Relaxed structures: ThNiPb

Films of ThNiPb with (110) faces were cut to different thicknesses. Each has the bulk's composition, and bare surfaces. The in-plane lattice was held at the bulk's, and all atoms relaxed.

ThNiPb (F-43m), relaxed in PBEsol:
{"group": "F-43m", "cell": {"a": 6.565}, "sites": [["Ni", "4c", 0.25, 0.25, 0.25], ["Pb", "4b", 0, 0, 0.5], ["Th", "4a", 0, 0, 0]]}

ThNiPb (F-43m), relaxed in r2SCAN+rVV10:
{"group": "F-43m", "cell": {"a": 6.597}, "sites": [["Ni", "4c", 0.25, 0.25, 0.25], ["Pb", "4b", 0, 0, 0.5], ["Th", "4a", 0, 0, 0]]}

The (110) surface of ThNiPb (F-43m), 7.0 Å film, relaxed in r2SCAN:
9
Lattice="6.6265 0 0 0 4.6856 0 0 0 17.6422" pbc="T T F"
Pb 0.016 2.343 6.339
Th 3.349 2.343 6.536
Ni 4.927 0 6.746
Pb 3.215 0 8.821
Th 6.554 0 8.821
Ni 1.809 2.343 8.821
Ni 4.927 0 10.896
Th 3.349 2.343 11.106
Pb 0.016 2.343 11.303

The (110) surface of ThNiPb (F-43m), 7.0 Å film, relaxed in PBEsol:
9
Lattice="6.5648 0 0 0 4.642 0 0 0 17.6422" pbc="T T F"
Pb 0.017 2.321 6.371
Th 3.314 2.321 6.552
Ni 4.877 0 6.742
Pb 3.201 0 8.821
Th 6.506 0 8.821
Ni 1.777 2.321 8.821
Ni 4.877 0 10.9
Th 3.314 2.321 11.09
Pb 0.017 2.321 11.272

The (110) surface of ThNiPb (F-43m), 7.0 Å film, relaxed in r2SCAN+rVV10:
9
Lattice="6.5975 0 0 0 4.6651 0 0 0 17.6422" pbc="T T F"
Pb 0.014 2.333 6.353
Th 3.33 2.333 6.535
Ni 4.907 0 6.745
Pb 3.209 0 8.821
Th 6.531 0 8.821
Ni 1.797 2.333 8.821
Ni 4.907 0 10.897
Th 3.33 2.333 11.107
Pb 0.014 2.333 11.289

The (110) surface of ThNiPb (F-43m), 9.3 Å film, relaxed in r2SCAN:
12
Lattice="6.6265 0 0 0 4.6856 0 0 0 19.9633" pbc="T T F"
Pb 6.623 2.343 6.277
Th 3.304 2.343 6.605
Ni 4.938 0 6.767
Th 6.611 0 8.695
Ni 1.739 2.343 8.741
Pb 3.29 0 8.914
Pb 6.604 2.343 11.049
Ni 5.052 0 11.222
Th 3.298 2.343 11.268
Ni 1.625 2.343 13.196
Th 6.617 0 13.359
Pb 3.31 0 13.687

The (110) surface of ThNiPb (F-43m), 9.3 Å film, relaxed in PBEsol:
12
Lattice="6.5648 0 0 0 4.642 0 0 0 19.9633" pbc="T T F"
Pb 6.555 2.321 6.336
Th 3.275 2.321 6.621
Ni 4.883 0 6.778
Th 6.556 0 8.724
Ni 1.724 2.321 8.757
Pb 3.267 0 8.921
Pb 6.549 2.321 11.043
Ni 5.006 0 11.207
Th 3.273 2.321 11.239
Ni 1.6 2.321 13.186
Th 6.558 0 13.343
Pb 3.272 0 13.627

The (110) surface of ThNiPb (F-43m), 9.3 Å film, relaxed in r2SCAN+rVV10:
12
Lattice="6.5975 0 0 0 4.6651 0 0 0 19.9633" pbc="T T F"
Pb 6.592 2.333 6.296
Th 3.288 2.333 6.606
Ni 4.916 0 6.773
Th 6.584 0 8.706
Ni 1.732 2.333 8.75
Pb 3.278 0 8.916
Pb 6.577 2.333 11.048
Ni 5.031 0 11.213
Th 3.285 2.333 11.257
Ni 1.618 2.333 13.19
Th 6.586 0 13.358
Pb 3.293 0 13.667

The (110) surface of ThNiPb (F-43m), 11.6 Å film, relaxed in r2SCAN:
15
Lattice="6.6265 0 0 0 4.6856 0 0 0 22.2844" pbc="T T F"
Pb 6.62 2.343 6.286
Th 3.311 2.343 6.549
Ni 4.933 0 6.75
Th 6.581 0 8.744
Ni 1.751 2.343 8.724
Pb 3.254 0 8.852
Ni 4.967 0 11.142
Pb 0.056 2.343 11.142
Th 3.372 2.343 11.142
Pb 3.254 0 13.433
Th 6.581 0 13.54
Ni 1.751 2.343 13.56
Ni 4.933 0 15.534
Th 3.311 2.343 15.735
Pb 6.62 2.343 15.998

The (110) surface of ThNiPb (F-43m), 11.6 Å film, relaxed in PBEsol:
15
Lattice="6.5648 0 0 0 4.642 0 0 0 22.2844" pbc="T T F"
Pb 6.558 2.321 6.343
Th 3.28 2.321 6.581
Ni 4.874 0 6.768
Ni 1.728 2.321 8.748
Th 6.528 0 8.778
Pb 3.23 0 8.875
Ni 4.929 0 11.142
Pb 0.061 2.321 11.142
Th 3.339 2.321 11.142
Pb 3.23 0 13.409
Th 6.528 0 13.506
Ni 1.728 2.321 13.536
Ni 4.874 0 15.516
Th 3.28 2.321 15.704
Pb 6.558 2.321 15.941

The (110) surface of ThNiPb (F-43m), 11.6 Å film, relaxed in r2SCAN+rVV10:
15
Lattice="6.5975 0 0 0 4.6651 0 0 0 22.2844" pbc="T T F"
Pb 6.589 2.333 6.31
Th 3.292 2.333 6.556
Ni 4.91 0 6.76
Ni 1.741 2.333 8.739
Th 6.555 0 8.758
Pb 3.242 0 8.86
Ni 4.951 0 11.142
Pb 0.059 2.333 11.142
Th 3.358 2.333 11.142
Pb 3.242 0 13.424
Th 6.555 0 13.526
Ni 1.741 2.333 13.546
Ni 4.91 0 15.524
Th 3.292 2.333 15.729
Pb 6.589 2.333 15.975

The (110) surface of ThNiPb (F-43m), 13.9 Å film, relaxed in r2SCAN:
18
Lattice="6.6265 0 0 0 4.6856 0 0 0 24.6055" pbc="T T F"
Pb 6.624 2.343 6.262
Th 3.303 2.343 6.565
Ni 4.931 0 6.746
Th 6.576 0 8.711
Ni 1.735 2.343 8.731
Pb 3.252 0 8.865
Ni 4.986 0 11.142
Pb 0.035 2.343 11.088
Th 3.347 2.343 11.177
Th 0.034 0 13.428
Pb 3.348 0 13.518
Ni 1.673 2.343 13.464
Pb 6.565 2.343 15.741
Ni 5.048 0 15.875
Th 3.263 2.343 15.895
Ni 1.618 2.343 17.86
Th 6.616 0 18.041
Pb 3.31 0 18.343

The (110) surface of ThNiPb (F-43m), 13.9 Å film, relaxed in PBEsol:
18
Lattice="6.5648 0 0 0 4.642 0 0 0 24.6055" pbc="T T F"
Pb 6.551 2.321 6.342
Th 3.271 2.321 6.602
Ni 4.871 0 6.776
Th 6.522 0 8.761
Ni 1.714 2.321 8.762
Pb 3.228 0 8.895
Ni 4.947 0 11.149
Pb 0.041 2.321 11.105
Th 3.321 2.321 11.181
Th 0.038 0 13.424
Pb 3.323 0 13.501
Ni 1.664 2.321 13.456
Pb 6.51 2.321 15.71
Ni 4.997 0 15.844
Th 3.24 2.321 15.845
Ni 1.589 2.321 17.829
Th 6.553 0 18.004
Pb 3.268 0 18.263

The (110) surface of ThNiPb (F-43m), 13.9 Å film, relaxed in r2SCAN+rVV10:
18
Lattice="6.5975 0 0 0 4.6651 0 0 0 24.6055" pbc="T T F"
Pb 6.59 2.333 6.293
Th 3.285 2.333 6.575
Ni 4.907 0 6.761
Th 6.55 0 8.73
Ni 1.726 2.333 8.748
Pb 3.24 0 8.876
Ni 4.967 0 11.145
Pb 0.037 2.333 11.095
Th 3.334 2.333 11.179
Th 0.035 0 13.426
Pb 3.336 0 13.511
Ni 1.669 2.333 13.46
Pb 6.538 2.333 15.729
Ni 5.024 0 15.857
Th 3.251 2.333 15.875
Ni 1.609 2.333 17.845
Th 6.584 0 18.031
Pb 3.292 0 18.313
